Relaxed structures from a DFT study of Cd on C's site in SiC (P63mc)

They can include metastable forms and reference structures, such as a clean host or a free molecule. Learned potentials proposed many of the starting structures, and made any amorphous part.

A periodic cell (C47CdSi48, charge -2), relaxed in r2SCAN:
96
Lattice="0 0 10.0772 9.2335 5.3309 0 0 10.6619 0" pbc="T T T"
Si 4.63 2.678 0.007
Si 0 5.315 0.001
Si 3.095 5.335 0.007
Si 6.17 5.338 0.002
Si 1.535 7.976 0.007
Si 4.604 8.009 0.007
Si 3.064 10.668 0.001
Si 6.137 10.668 0.007
Si 7.7 13.309 0.007
C 1.593 2.696 1.798
C 7.637 8.028 1.792
C -0.001 10.596 1.794
C 4.629 2.672 1.887
C 0 5.316 1.89
C 3.09 5.337 1.886
C 6.167 5.337 1.892
C 1.541 7.979 1.887
C 4.603 8.002 1.887
C 3.066 10.667 1.889
C 6.142 10.671 1.887
C 7.694 13.312 1.888
Si 9.228 7.106 2.194
Si 3.076 1.79 2.517
Si 1.551 4.432 2.517
Si 4.625 4.447 2.523
Si -0.001 7.095 2.524
Si 3.078 7.105 2.532
Si 6.153 7.124 2.518
Si 1.526 9.76 2.518
Si 4.605 9.778 2.524
Si 7.677 9.767 2.518
Si 6.155 12.44 2.532
Si 7.708 15.094 2.518
Cd 0.008 1.781 4.436
C 1.598 4.536 4.403
C 4.635 4.452 4.413
C 0.001 7.087 4.413
C 3.083 7.103 4.414
C 6.048 7.12 4.405
C 1.597 9.658 4.405
C 4.601 9.783 4.413
C 7.623 9.877 4.405
C 3.194 12.44 4.403
C 6.158 12.445 4.415
C 7.652 15.008 4.405
Si 6.18 5.345 5.023
Si 3.116 5.36 5.035
Si 1.553 7.937 5.034
Si 4.574 8.014 5.034
Si 9.23 10.639 5.022
Si 3.06 10.668 5.023
Si 6.114 10.701 5.034
Si 4.665 13.346 5.035
Si 7.689 13.282 5.034
Si 1.834 2.831 5.159
Si 7.423 8.166 5.151
Si 0.016 10.339 5.151
C 3.098 5.343 6.926
C 6.165 5.336 6.917
C 1.541 7.97 6.927
C 4.598 8.007 6.927
C 3.07 10.665 6.917
C 6.135 10.675 6.926
C 9.232 10.652 6.916
C 4.638 13.337 6.926
C 7.695 13.306 6.927
C 1.597 2.697 7.027
C 7.637 8.031 7.024
C 0.002 10.594 7.024
Si 1.536 0.891 7.549
Si 0.002 3.548 7.548
Si 7.702 6.223 7.546
Si 3.122 3.578 7.579
Si 1.549 6.202 7.556
Si 4.626 6.234 7.556
Si 0.002 8.836 7.58
Si 3.061 8.883 7.557
Si 6.115 8.91 7.58
Si 7.686 11.536 7.556
Si 4.608 11.566 7.557
Si 6.174 14.216 7.556
C 0.001 3.556 9.438
C 7.694 6.219 9.436
C 0.003 8.826 9.45
C 6.106 8.916 9.45
C 1.542 11.549 9.438
C 3.13 3.583 9.451
C 1.546 6.201 9.454
C 4.63 6.233 9.455
C 3.062 8.887 9.454
C 7.689 11.535 9.454
C 4.605 11.564 9.454
C 6.175 14.219 9.455
Si 1.57 2.683 10.029
Si 7.663 8.014 10.028
Si 0 10.625 10.028

A periodic cell (C47CdSi48), relaxed in r2SCAN:
96
Lattice="0 0 10.0772 9.2335 5.3309 0 0 10.6619 0" pbc="T T T"
Si 4.635 2.675 0.009
Si 0.003 5.321 0.003
Si 3.098 5.339 0.007
Si 6.162 5.332 0.005
Si 1.54 7.981 0.006
Si 4.608 8.004 0.008
Si 3.069 10.667 0
Si 6.146 10.665 0.01
Si 7.699 13.309 0.003
C 1.61 2.705 1.78
C 7.646 8.016 1.804
C 9.226 15.911 1.778
C 0 5.317 1.895
C 3.094 5.344 1.888
C 6.163 5.332 1.895
C 1.54 7.987 1.894
C 4.613 8.001 1.89
C 3.067 10.665 1.894
C 6.151 10.655 1.895
C 4.636 13.328 1.891
C 7.695 13.306 1.885
Si 0.021 1.759 2.111
Si 3.083 1.793 2.507
Si 1.56 4.445 2.506
Si 4.622 4.443 2.52
Si 3.08 7.115 2.521
Si 6.156 7.113 2.51
Si 7.691 9.749 2.507
Si 1.515 9.772 2.5
Si 4.606 9.774 2.521
Si 6.159 12.426 2.521
Si 9.232 12.426 2.519
Si 7.696 15.082 2.501
Cd 0.079 1.794 4.359
C 4.615 4.447 4.413
C 1.603 4.57 4.399
C 6.078 7.1 4.414
C 3.077 7.153 4.409
C 7.691 9.745 4.418
C 1.501 9.785 4.411
C 4.593 9.779 4.416
C 3.157 12.448 4.404
C 6.158 12.398 4.41
C 9.223 12.423 4.414
C 7.607 14.989 4.401
Si 0.014 5.316 5.038
Si 6.139 5.317 5.038
Si 3.111 5.391 5.039
Si 1.525 7.977 5.04
Si 4.567 8.021 5.044
Si 3.055 10.686 5.038
Si 6.123 10.659 5.045
Si 4.652 13.329 5.039
Si 7.668 13.252 5.04
Si 1.847 2.9 5.187
Si 7.408 8.081 5.22
Si 9.108 15.671 5.181
C 0.003 5.324 6.922
C 6.154 5.328 6.923
C 3.096 5.351 6.926
C 1.537 7.986 6.923
C 4.605 8.008 6.931
C 3.069 10.668 6.92
C 6.145 10.661 6.929
C 4.637 13.331 6.925
C 7.694 13.304 6.926
C 1.599 2.706 7.034
C 7.65 8.011 7.029
C 9.217 15.944 7.003
Si 1.544 0.895 7.555
Si 0.014 3.56 7.567
Si 3.131 3.585 7.588
Si 1.55 6.21 7.561
Si 4.622 6.233 7.566
Si 7.678 6.206 7.577
Si 0 8.83 7.589
Si 3.064 8.889 7.563
Si 6.11 8.911 7.604
Si 7.691 11.533 7.564
Si 4.612 11.561 7.562
Si 6.169 14.209 7.564
C 0.004 3.557 9.445
C 3.14 3.588 9.45
C 7.69 6.214 9.447
C 0.004 8.831 9.442
C 1.542 11.55 9.435
C 1.548 6.208 9.457
C 4.631 6.233 9.457
C 3.068 8.887 9.456
C 6.12 8.908 9.457
C 7.693 11.535 9.456
C 4.613 11.559 9.458
C 6.175 14.216 9.457
Si 1.585 2.691 10.015
Si 7.67 8.009 10.03
Si -0.001 10.62 10.016

A periodic cell (C47CdSi48, atomic moments summing to 1.1 μB), relaxed in r2SCAN:
96
Lattice="0 0 10.0772 9.2335 5.3309 0 0 10.6619 0" pbc="T T T"
Si 4.631 2.675 0.006
Si 0.001 5.322 0.001
Si 3.094 5.337 0.006
Si 6.164 5.335 0.002
Si 1.538 7.979 0.006
Si 4.604 8.006 0.007
Si 3.071 10.666 0.001
Si 6.141 10.669 0.006
Si 7.697 13.31 0.007
C 1.605 2.703 1.787
C 7.633 8.032 1.789
C 0.001 10.59 1.79
C 0.001 5.319 1.894
C 3.09 5.338 1.888
C 6.167 5.337 1.895
C 1.54 7.983 1.889
C 4.606 8.003 1.889
C 3.068 10.667 1.893
C 6.145 10.669 1.889
C 4.63 13.333 1.888
C 7.696 13.314 1.89
Si 0.002 1.778 2.103
Si 3.08 1.791 2.504
Si 1.553 4.437 2.504
Si 4.625 4.446 2.517
Si 0.001 7.097 2.519
Si 3.078 7.108 2.519
Si 6.153 7.122 2.506
Si 1.528 9.762 2.506
Si 4.608 9.778 2.519
Si 7.68 9.768 2.506
Si 6.156 12.438 2.519
Si 7.706 15.094 2.506
Cd 0.001 1.778 4.347
C 4.628 4.448 4.412
C 1.577 4.501 4.407
C 0.001 7.094 4.414
C 3.079 7.11 4.408
C 6.086 7.112 4.409
C 1.573 9.708 4.409
C 4.606 9.78 4.414
C 7.655 9.834 4.409
C 3.149 12.44 4.407
C 6.158 12.437 4.408
C 7.665 15.041 4.41
Si -0.001 5.323 5.037
Si 6.164 5.335 5.038
Si 3.114 5.364 5.038
Si 1.55 7.949 5.039
Si 4.573 8.011 5.038
Si 3.072 10.664 5.037
Si 6.122 10.694 5.039
Si 4.664 13.34 5.038
Si 7.686 13.28 5.038
Si 1.838 2.836 5.188
Si 7.403 8.167 5.193
Si 0.003 10.323 5.192
C 0 5.325 6.921
C 3.092 5.34 6.923
C 6.159 5.332 6.922
C 1.54 7.978 6.926
C 4.602 8.004 6.926
C 3.073 10.664 6.921
C 6.141 10.671 6.925
C 4.633 13.334 6.923
C 7.694 13.309 6.926
C 1.587 2.692 7.013
C 7.646 8.024 7.021
C 0 10.604 7.02
Si 0.002 3.562 7.564
Si 3.128 3.582 7.591
Si 1.547 6.207 7.562
Si 4.624 6.231 7.562
Si 7.688 6.214 7.565
Si 0.001 8.828 7.595
Si 3.065 8.884 7.563
Si 6.108 8.912 7.594
Si 1.548 11.545 7.564
Si 7.688 11.538 7.563
Si 4.611 11.562 7.562
Si 6.17 14.214 7.562
C 0.002 3.558 9.441
C 3.127 3.581 9.448
C 7.693 6.217 9.441
C 0.002 8.83 9.45
C 6.11 8.913 9.45
C 1.544 11.549 9.441
C 1.547 6.205 9.455
C 4.627 6.231 9.456
C 3.065 8.887 9.456
C 7.691 11.537 9.456
C 4.609 11.562 9.455
C 6.172 14.218 9.456
Si 1.575 2.685 10.019
Si 7.661 8.016 10.021
Si 0.001 10.622 10.021

A periodic cell (C47CdSi48, charge +2), relaxed in r2SCAN:
96
Lattice="0 0 10.0772 9.2335 5.3309 0 0 10.6619 0" pbc="T T T"
Si 6.16 5.333 0.004
Si 1.545 7.982 0.015
Si 4.605 8.005 0.009
Si 6.146 10.673 0.01
Si 7.695 13.311 0.013
C 1.645 2.731 1.757
C 7.664 8.029 1.812
C 0.009 10.63 1.823
C 0.007 5.326 1.892
C 3.101 5.348 1.879
C 6.17 5.34 1.897
C 1.545 7.996 1.899
C 4.619 8.008 1.892
C 3.075 10.671 1.893
C 6.156 10.668 1.895
C 4.641 13.34 1.879
C 7.703 13.323 1.895
Si 0.072 1.835 2.046
Si 3.102 1.794 2.477
Si 1.566 4.459 2.478
Si 4.629 4.45 2.509
Si 0.005 7.104 2.516
Si 3.086 7.118 2.51
Si 6.158 7.12 2.495
Si 1.536 9.775 2.505
Si 4.615 9.782 2.516
Si 7.693 9.774 2.503
Si 6.164 12.44 2.51
Si 7.703 15.1 2.498
Cd 9.138 6.991 4.3
C 4.622 4.446 4.407
C 1.559 4.48 4.391
C 3.075 7.12 4.404
C 6.117 7.1 4.409
C 1.538 9.767 4.416
C 4.603 9.777 4.414
C 7.689 9.776 4.415
C 3.112 12.438 4.391
C 6.157 12.424 4.403
C 9.229 12.425 4.415
C 7.662 15.064 4.411
Si 0.002 5.328 5.049
Si 3.111 5.366 5.036
Si 4.569 8.013 5.048
Si 3.076 10.665 5.05
Si 6.118 10.68 5.049
Si 4.66 13.339 5.036
Si 7.682 13.273 5.049
Si 1.821 2.836 5.129
Si 6.146 5.324 5.054
Si 1.537 7.955 5.052
Si 7.346 8.173 5.256
Si 9.206 15.554 5.288
C 1.544 2.668 6.932
C 3.086 5.339 6.912
C 6.155 5.329 6.928
C 1.536 7.983 6.933
C 4.603 8.001 6.929
C 3.075 10.66 6.923
C 6.143 10.664 6.929
C 9.232 10.66 6.923
C 4.628 13.327 6.912
C 7.691 13.31 6.933
C 7.65 8.014 7.035
C 9.226 15.934 7.058
Si 3.127 3.581 7.557
Si 1.546 6.209 7.565
Si 4.62 6.228 7.566
Si 7.674 6.205 7.591
Si 3.066 8.882 7.571
Si 6.099 8.915 7.614
Si 9.23 8.904 7.564
Si 1.553 11.536 7.566
Si 7.686 11.538 7.57
Si 4.611 11.558 7.564
Si 9.231 14.145 7.627
Si 6.164 14.212 7.568
C 1.547 0.894 9.438
C 0.01 3.559 9.436
C 3.123 3.58 9.412
C 1.549 6.213 9.454
C 4.629 6.233 9.455
C 7.693 6.219 9.458
C 0.004 8.837 9.476
C 3.069 8.888 9.46
C 6.12 8.911 9.465
C 7.693 11.54 9.459
C 4.615 11.56 9.454
C 6.173 14.218 9.456
Si 1.591 2.696 9.99
Si 7.668 8.017 10.019
Si 0.004 10.631 10.024
Si 0.005 5.331 10.074
Si 3.095 5.342 10.068
Si 3.078 10.666 10.075
Si 4.634 13.335 10.068

A periodic cell (C47CdSi48, charge +2, atomic moments summing to 1.1 μB), relaxed in r2SCAN:
96
Lattice="0 0 10.0772 9.2335 5.3309 0 0 10.6619 0" pbc="T T T"
Si 0.002 5.33 0
Si 3.092 5.343 0.006
Si 6.156 5.33 0
Si 1.543 7.982 0.006
Si 4.604 8.002 0.002
Si 3.077 10.663 -0.001
Si 6.146 10.67 0.003
Si 4.634 13.332 0.006
Si 7.692 13.311 0.005
C 1.587 2.696 1.816
C 7.643 8.021 1.812
C 9.227 15.938 1.815
C 0 5.323 1.894
C 3.089 5.341 1.888
C 6.161 5.333 1.893
C 1.536 7.99 1.891
C 4.61 8.003 1.886
C 3.069 10.666 1.894
C 6.148 10.661 1.888
C 4.629 13.331 1.889
C 7.694 13.315 1.887
Si 9.227 7.11 2.045
Si 4.62 4.444 2.515
Si 1.553 4.457 2.5
Si 3.077 7.114 2.511
Si 6.14 7.111 2.497
Si 1.532 9.764 2.496
Si 4.609 9.775 2.515
Si 7.685 9.774 2.495
Si 3.093 12.446 2.498
Si 6.157 12.432 2.511
Si 9.231 12.432 2.516
Si 7.686 15.085 2.499
Cd 0.082 1.768 4.352
C 4.62 4.446 4.411
C 1.581 4.525 4.403
C 3.077 7.135 4.402
C 6.096 7.099 4.405
C 1.531 9.768 4.408
C 4.603 9.777 4.412
C 7.69 9.772 4.407
C 3.144 12.441 4.404
C 6.162 12.414 4.402
C 9.228 12.428 4.414
C 7.64 15.031 4.405
Si 0.008 5.331 5.048
Si 6.142 5.32 5.05
Si 3.116 5.383 5.043
Si 1.538 7.958 5.046
Si 4.563 8.017 5.044
Si 3.076 10.67 5.049
Si 6.119 10.678 5.045
Si 4.669 13.336 5.043
Si 7.675 13.261 5.044
Si 1.908 2.901 5.207
Si 7.37 8.139 5.191
Si 9.173 15.602 5.207
C 0.003 5.33 6.924
C 3.092 5.345 6.926
C 6.154 5.329 6.926
C 1.539 7.987 6.926
C 4.607 8.004 6.925
C 3.077 10.664 6.924
C 6.148 10.664 6.924
C 4.634 13.331 6.926
C 7.694 13.311 6.927
C 1.584 2.693 7.009
C 7.671 8.005 6.986
C 9.228 15.954 7
Si 0.009 3.573 7.564
Si 3.136 3.587 7.6
Si 1.548 6.212 7.566
Si 4.623 6.231 7.568
Si 7.675 6.205 7.571
Si 0 8.824 7.6
Si 3.068 8.887 7.566
Si 6.11 8.912 7.592
Si 1.558 11.546 7.563
Si 7.692 11.538 7.567
Si 4.615 11.559 7.565
Si 6.168 14.212 7.568
C 0.002 3.557 9.443
C 7.692 6.218 9.445
C 6.124 8.905 9.449
C 1.542 11.55 9.443
C 3.122 3.579 9.459
C 1.546 6.211 9.456
C 4.627 6.23 9.456
C 0.002 8.843 9.457
C 3.069 8.887 9.455
C 7.692 11.539 9.455
C 4.613 11.559 9.456
C 6.17 14.217 9.457
Si 1.577 2.688 10.012
Si 7.663 8.015 10.011
Si -0.001 10.624 10.013

A periodic cell (C47CdSi48, charge +4), relaxed in r2SCAN:
96
Lattice="0 0 10.0772 9.2335 5.3309 0 0 10.6619 0" pbc="T T T"
Si 0 5.339 0.001
Si 3.085 5.346 0.008
Si 6.15 5.325 0.001
Si 1.548 7.981 0.007
Si 4.6 7.993 0.008
Si 3.084 10.656 0.001
Si 6.146 10.674 0.006
Si 4.634 13.325 0.008
Si 7.687 13.312 0.007
C 1.568 2.682 1.851
C 3.083 5.332 1.892
C 6.157 5.329 1.896
Si 9.231 7.106 1.914
C 1.537 7.99 1.89
C 4.611 7.998 1.891
C 7.663 8.011 1.851
C -0.001 10.626 1.851
C 3.076 10.663 1.895
C 6.149 10.661 1.89
C 9.232 10.658 1.896
C 4.623 13.329 1.891
C 7.695 13.319 1.891
Si 4.616 4.441 2.515
Si 1.545 4.465 2.496
Si 3.075 7.108 2.508
Si 6.129 7.1 2.497
Si 1.554 9.754 2.495
Si 4.614 9.771 2.516
Si 7.684 9.794 2.496
Si 3.101 12.433 2.496
Si 6.156 12.435 2.508
Si 9.232 12.437 2.515
Si 7.678 15.083 2.497
Cd 0.006 1.773 4.295
C 4.626 4.446 4.414
C 1.551 4.472 4.406
C 3.076 7.112 4.403
C 6.122 7.104 4.409
C 1.559 9.748 4.406
C 4.607 9.775 4.415
C 7.681 9.802 4.406
C 3.108 12.435 4.405
C 6.157 12.431 4.402
C 9.232 12.428 4.414
C 7.677 15.074 4.409
Si 6.147 5.323 5.064
Si 3.123 5.368 5.052
Si 1.547 7.936 5.054
Si 4.557 8.015 5.052
Si 3.088 10.656 5.062
Si 6.106 10.698 5.055
Si 9.232 10.673 5.062
Si 4.672 13.346 5.053
Si 7.682 13.263 5.052
Si 1.93 2.892 5.22
Si 7.312 8.216 5.213
Si 0.001 10.215 5.216
C 0 5.334 6.931
C 3.086 5.338 6.93
C 6.153 5.327 6.931
C 1.54 7.985 6.93
C 4.606 7.998 6.929
C 3.08 10.659 6.93
C 6.146 10.666 6.931
C 4.627 13.33 6.931
C 7.693 13.314 6.929
C 1.555 2.676 6.977
C 7.678 8.005 6.976
C 0.001 10.643 6.976
Si -0.001 3.584 7.566
Si 3.138 3.588 7.602
Si 1.544 6.212 7.575
Si 4.622 6.226 7.574
Si 7.669 6.203 7.564
Si 0.001 8.818 7.599
Si 3.07 8.883 7.574
Si 6.099 8.916 7.599
Si 1.567 11.535 7.564
Si 7.689 11.541 7.575
Si 4.614 11.557 7.574
Si 6.166 14.213 7.574
C 0 3.557 9.446
C 7.694 6.217 9.444
C 1.543 11.549 9.445
C 3.108 3.571 9.464
C 1.543 6.212 9.46
C 4.622 6.224 9.46
C 0.001 8.851 9.462
C 3.072 8.885 9.459
C 6.126 8.899 9.462
C 7.691 11.542 9.46
C 4.613 11.556 9.46
C 6.164 14.214 9.46
Si 1.571 2.684 9.995
Si 7.66 8.014 9.995
Si 0 10.622 9.994

A periodic cell (C47CdSi48, charge -1, atomic moments summing to 0.6 μB), relaxed in r2SCAN:
96
Lattice="0 0 10.0772 9.2335 5.3309 0 0 10.6619 0" pbc="T T T"
Si 4.633 2.678 0.007
Si 0.002 5.319 0.001
Si 3.098 5.338 0.007
Si 6.166 5.336 0.002
Si 1.538 7.979 0.007
Si 4.606 8.008 0.005
Si 3.068 10.668 0
Si 6.141 10.668 0.007
Si 7.7 13.31 0.006
C 1.603 2.701 1.788
C 7.637 8.026 1.793
C 9.231 15.924 1.792
C -0.001 5.318 1.892
C 3.092 5.341 1.887
C 6.166 5.336 1.892
C 1.54 7.983 1.89
C 4.606 8.003 1.886
C 3.067 10.667 1.891
C 6.146 10.666 1.889
C 4.633 13.332 1.888
C 7.694 13.312 1.887
Si 0.003 1.776 2.15
Si 3.082 1.792 2.511
Si 1.554 4.439 2.512
Si 4.624 4.446 2.521
Si 3.078 7.111 2.527
Si 6.152 7.12 2.511
Si 1.522 9.766 2.511
Si 4.606 9.777 2.521
Si 7.681 9.761 2.511
Si 6.157 12.435 2.527
Si 9.231 12.427 2.522
Si 7.702 15.092 2.512
Cd 0.045 1.795 4.394
C 4.625 4.448 4.412
C 1.596 4.546 4.402
C 3.076 7.123 4.412
C 6.053 7.108 4.406
C 1.552 9.717 4.41
C 4.599 9.779 4.414
C 7.654 9.813 4.411
C 3.185 12.439 4.402
C 6.162 12.424 4.412
C 9.23 12.422 4.414
C 7.636 15.005 4.405
Si 0.004 5.313 5.029
Si 6.159 5.331 5.029
Si 3.111 5.37 5.037
Si 1.54 7.957 5.037
Si 4.566 8.014 5.037
Si 3.061 10.674 5.029
Si 6.122 10.682 5.036
Si 4.662 13.336 5.037
Si 7.681 13.271 5.036
Si 1.853 2.856 5.176
Si 7.408 8.115 5.173
Si 9.185 15.678 5.172
C 0.001 5.322 6.918
C 3.096 5.346 6.926
C 6.16 5.332 6.918
C 1.539 7.978 6.925
C 4.603 8.007 6.926
C 3.071 10.666 6.918
C 6.141 10.669 6.925
C 4.639 13.334 6.925
C 7.696 13.307 6.927
C 1.599 2.7 7.033
C 7.644 8.021 7.016
C 9.229 15.933 7.018
Si 1.542 0.893 7.555
Si 0.008 3.554 7.556
Si 3.127 3.581 7.583
Si 1.55 6.206 7.558
Si 4.625 6.233 7.559
Si 7.691 6.215 7.559
Si 0.003 8.833 7.588
Si 3.064 8.886 7.558
Si 6.115 8.91 7.588
Si 7.689 11.536 7.559
Si 4.611 11.564 7.558
Si 6.172 14.213 7.559
C 0.003 3.557 9.44
C 3.137 3.587 9.45
C 7.693 6.217 9.44
C 0.004 8.83 9.449
C 6.113 8.913 9.449
C 1.543 11.55 9.439
C 1.548 6.205 9.455
C 4.631 6.234 9.454
C 3.065 8.887 9.454
C 7.691 11.536 9.453
C 4.61 11.563 9.454
C 6.176 14.218 9.455
Si 1.579 2.688 10.021
Si 7.666 8.013 10.026
Si 0.001 10.625 10.025

A periodic cell (C47CdSi48, charge +1, atomic moments summing to 0.5 μB), relaxed in r2SCAN:
96
Lattice="0 0 10.0772 9.2335 5.3309 0 0 10.6619 0" pbc="T T T"
Si 0.003 5.325 -0.001
Si 3.096 5.341 0
Si 6.161 5.333 0.003
Si 1.542 7.982 0.01
Si 4.606 8.005 0.005
Si 3.074 10.668 -0.001
Si 6.146 10.669 0.007
Si 4.635 13.337 0
Si 7.697 13.311 0.008
C 1.624 2.716 1.769
C 7.644 8.026 1.797
C 9.232 15.937 1.8
C 0.003 5.319 1.893
C 3.097 5.346 1.884
C 6.168 5.338 1.895
C 1.54 7.993 1.896
C 4.611 8.007 1.888
C 3.068 10.671 1.894
C 6.152 10.663 1.893
C 4.638 13.336 1.885
C 7.7 13.316 1.89
Si 0.032 1.802 2.079
Si 3.093 1.797 2.492
Si 1.563 4.449 2.492
Si 4.626 4.448 2.514
Si 0.001 7.098 2.516
Si 3.08 7.117 2.512
Si 6.152 7.119 2.5
Si 1.523 9.776 2.501
Si 4.608 9.78 2.516
Si 7.689 9.76 2.5
Si 6.162 12.434 2.512
Si 7.7 15.094 2.502
Cd 0.025 1.744 4.331
C 4.619 4.445 4.41
C 1.581 4.516 4.398
C 3.069 7.136 4.403
C 6.083 7.098 4.409
C 1.518 9.782 4.414
C 4.599 9.777 4.413
C 7.692 9.753 4.414
C 3.149 12.442 4.399
C 6.165 12.41 4.403
C 9.227 12.423 4.413
C 7.639 15.03 4.41
Si 0.008 5.32 5.043
Si 6.142 5.321 5.045
Si 3.11 5.379 5.036
Si 1.529 7.968 5.046
Si 4.562 8.015 5.044
Si 3.07 10.675 5.043
Si 6.124 10.667 5.045
Si 4.668 13.331 5.037
Si 7.677 13.264 5.044
Si 1.862 2.865 5.171
Si 7.377 8.11 5.222
Si 9.16 15.624 5.241
C 0.002 5.326 6.921
C 3.09 5.344 6.918
C 6.153 5.329 6.925
C 1.538 7.986 6.928
C 4.604 8.005 6.927
C 3.074 10.665 6.921
C 6.147 10.664 6.925
C 4.634 13.33 6.918
C 7.694 13.309 6.929
C 1.58 2.69 6.991
C 7.653 8.011 7.021
C 9.224 15.94 7.036
Si 0.006 3.567 7.565
Si 3.132 3.584 7.581
Si 1.548 6.211 7.564
Si 4.62 6.231 7.565
Si 7.675 6.206 7.584
Si 0 8.822 7.61
Si 3.067 8.886 7.567
Si 6.106 8.913 7.602
Si 1.552 11.547 7.565
Si 7.691 11.537 7.567
Si 4.615 11.56 7.563
Si 6.168 14.211 7.566
C 1.544 0.891 9.439
C 0.005 3.557 9.438
C 3.132 3.584 9.435
C 1.548 6.21 9.456
C 4.629 6.233 9.455
C 7.691 6.218 9.451
C 0.004 8.835 9.46
C 3.068 8.889 9.457
C 6.118 8.911 9.453
C 7.694 11.538 9.457
C 4.614 11.561 9.455
C 6.174 14.218 9.456
Si 1.587 2.693 10.004
Si 7.665 8.015 10.02
Si 0.001 10.626 10.022

A periodic cell (C47CdSi48, charge +1, atomic moments summing to 1.6 μB), relaxed in r2SCAN:
96
Lattice="0 0 10.0772 9.2335 5.3309 0 0 10.6619 0" pbc="T T T"
Si -0.001 5.325 0.001
Si 3.091 5.338 0.006
Si 6.16 5.332 0.002
Si 1.54 7.978 0.006
Si 4.602 8.002 0.006
Si 3.074 10.662 0.001
Si 6.141 10.67 0.005
Si 4.631 13.333 0.006
Si 7.693 13.311 0.006
C 1.583 2.69 1.819
C 7.647 8.021 1.818
C 9.232 15.938 1.819
C -0.001 5.321 1.894
C 3.087 5.334 1.888
C 6.162 5.334 1.895
C 1.538 7.983 1.888
C 4.606 8.001 1.888
C 3.069 10.664 1.894
C 6.144 10.666 1.887
C 4.625 13.331 1.888
C 7.694 13.314 1.889
Si 9.23 7.106 2.11
Si 1.55 4.448 2.506
Si 4.621 4.443 2.518
Si 3.076 7.106 2.519
Si 6.14 7.114 2.507
Si 1.538 9.755 2.506
Si 4.609 9.775 2.52
Si 7.679 9.781 2.506
Si 3.089 12.444 2.506
Si 6.154 12.437 2.519
Si 9.232 12.43 2.519
Si 7.693 15.086 2.507
Cd 0.002 1.778 4.41
C 4.625 4.446 4.414
C 1.579 4.51 4.406
C 0 7.096 4.414
C 3.078 7.109 4.407
C 6.076 7.11 4.408
C 1.58 9.7 4.407
C 4.607 9.777 4.414
C 7.652 9.843 4.407
C 3.158 12.437 4.406
C 6.157 12.436 4.407
C 7.657 15.033 4.408
Si -0.001 5.33 5.042
Si 6.157 5.33 5.043
Si 3.117 5.369 5.041
Si 1.553 7.941 5.041
Si 4.564 8.01 5.04
Si 3.078 10.66 5.042
Si 6.116 10.699 5.041
Si 4.67 13.34 5.041
Si 7.681 13.272 5.04
Si 1.868 2.854 5.177
Si 7.371 8.185 5.174
Si 0.003 10.283 5.176
C 0 5.328 6.923
C 3.091 5.338 6.927
C 6.156 5.33 6.924
C 1.539 7.979 6.927
C 4.603 8.003 6.927
C 3.076 10.661 6.923
C 6.141 10.668 6.927
C 4.63 13.333 6.927
C 7.694 13.31 6.927
C 1.58 2.688 6.999
C 7.655 8.018 7
C 0 10.614 7
Si 0.001 3.567 7.56
Si 3.126 3.58 7.594
Si 1.547 6.208 7.565
Si 4.622 6.23 7.564
Si 7.683 6.211 7.559
Si 0 8.829 7.594
Si 3.066 8.882 7.565
Si 6.11 8.911 7.593
Si 1.552 11.543 7.56
Si 7.688 11.539 7.565
Si 4.612 11.56 7.564
Si 6.169 14.213 7.564
C 0.001 3.555 9.443
C 7.695 6.218 9.443
C 1.541 11.548 9.443
C 3.117 3.575 9.457
C 1.544 6.206 9.456
C 4.625 6.228 9.456
C 0.001 8.839 9.457
C 3.066 8.885 9.456
C 6.118 8.907 9.456
C 7.69 11.538 9.457
C 4.609 11.559 9.456
C 6.169 14.217 9.457
Si 1.571 2.683 10.019
Si 7.661 8.015 10.02
Si 0 10.622 10.02

A periodic cell (C47CdSi48, charge +3, atomic moments summing to 0.5 μB), relaxed in r2SCAN:
96
Lattice="0 0 10.0772 9.2335 5.3309 0 0 10.6619 0" pbc="T T T"
Si 3.095 5.344 -0.001
Si 1.551 7.982 0.005
Si 4.608 8.002 0.002
Si 6.151 10.674 0.001
Si 4.638 13.332 -0.001
Si 7.695 13.312 0.005
C 1.606 2.705 1.8
C 7.653 8.029 1.81
C 0.006 10.619 1.82
C 0.006 5.327 1.891
C 3.095 5.34 1.885
C 6.17 5.337 1.894
C 1.544 7.991 1.889
C 4.617 8.005 1.887
C 3.078 10.668 1.893
C 6.154 10.666 1.886
C 4.633 13.336 1.885
C 7.702 13.321 1.89
Si 0.017 1.8 1.984
Si 4.628 4.448 2.508
Si 1.558 4.457 2.485
Si 0.005 7.104 2.511
Si 3.084 7.113 2.502
Si 6.149 7.115 2.489
Si 1.546 9.763 2.49
Si 4.618 9.778 2.51
Si 7.69 9.784 2.49
Si 3.098 12.447 2.483
Si 6.162 12.438 2.502
Si 7.699 15.093 2.491
Cd 9.228 7.034 4.298
C 4.631 4.449 4.408
C 1.556 4.469 4.398
C 0.003 7.098 4.411
C 3.084 7.114 4.397
C 6.136 7.107 4.404
C 1.558 9.755 4.404
C 4.611 9.778 4.41
C 7.689 9.798 4.402
C 3.104 12.438 4.398
C 6.16 12.433 4.397
C 7.683 15.079 4.407
Si 3.122 5.366 5.042
Si 1.553 7.941 5.048
Si 4.572 8.015 5.044
Si 6.118 10.694 5.046
Si 4.668 13.346 5.043
Si 7.686 13.269 5.045
Si 0.005 5.337 5.052
Si 6.154 5.329 5.056
Si 3.089 10.66 5.054
Si 1.89 2.872 5.203
Si 7.356 8.199 5.215
Si 0.002 10.206 5.251
C 0.006 5.333 6.923
C 3.091 5.339 6.919
C 6.158 5.329 6.925
C 1.545 7.986 6.926
C 4.611 8.001 6.922
C 3.084 10.662 6.924
C 6.152 10.668 6.923
C 4.633 13.33 6.919
C 7.698 13.315 6.925
C 1.563 2.676 6.974
C 7.674 8.009 6.991
C 0.004 10.624 7.011
Si 0.004 3.581 7.565
Si 3.142 3.587 7.589
Si 1.551 6.212 7.567
Si 4.626 6.229 7.567
Si 7.676 6.205 7.572
Si 0.006 8.815 7.612
Si 3.075 8.884 7.568
Si 6.107 8.916 7.597
Si 1.568 11.535 7.568
Si 7.695 11.542 7.568
Si 4.62 11.558 7.567
Si 6.17 14.214 7.568
C 0.008 3.559 9.438
C 3.121 3.577 9.443
C 7.698 6.22 9.444
C 1.55 11.552 9.441
C 1.551 6.213 9.453
C 4.63 6.229 9.454
C 0.007 8.844 9.463
C 3.074 8.888 9.455
C 6.127 8.907 9.45
C 7.698 11.542 9.454
C 4.619 11.56 9.453
C 6.173 14.218 9.455
Si 1.583 2.69 9.998
Si 7.666 8.019 10.003
Si 0.006 10.627 10.007
Si 0.007 5.334 10.073
Si 6.16 5.331 10.075
Si 3.086 10.663 10.074
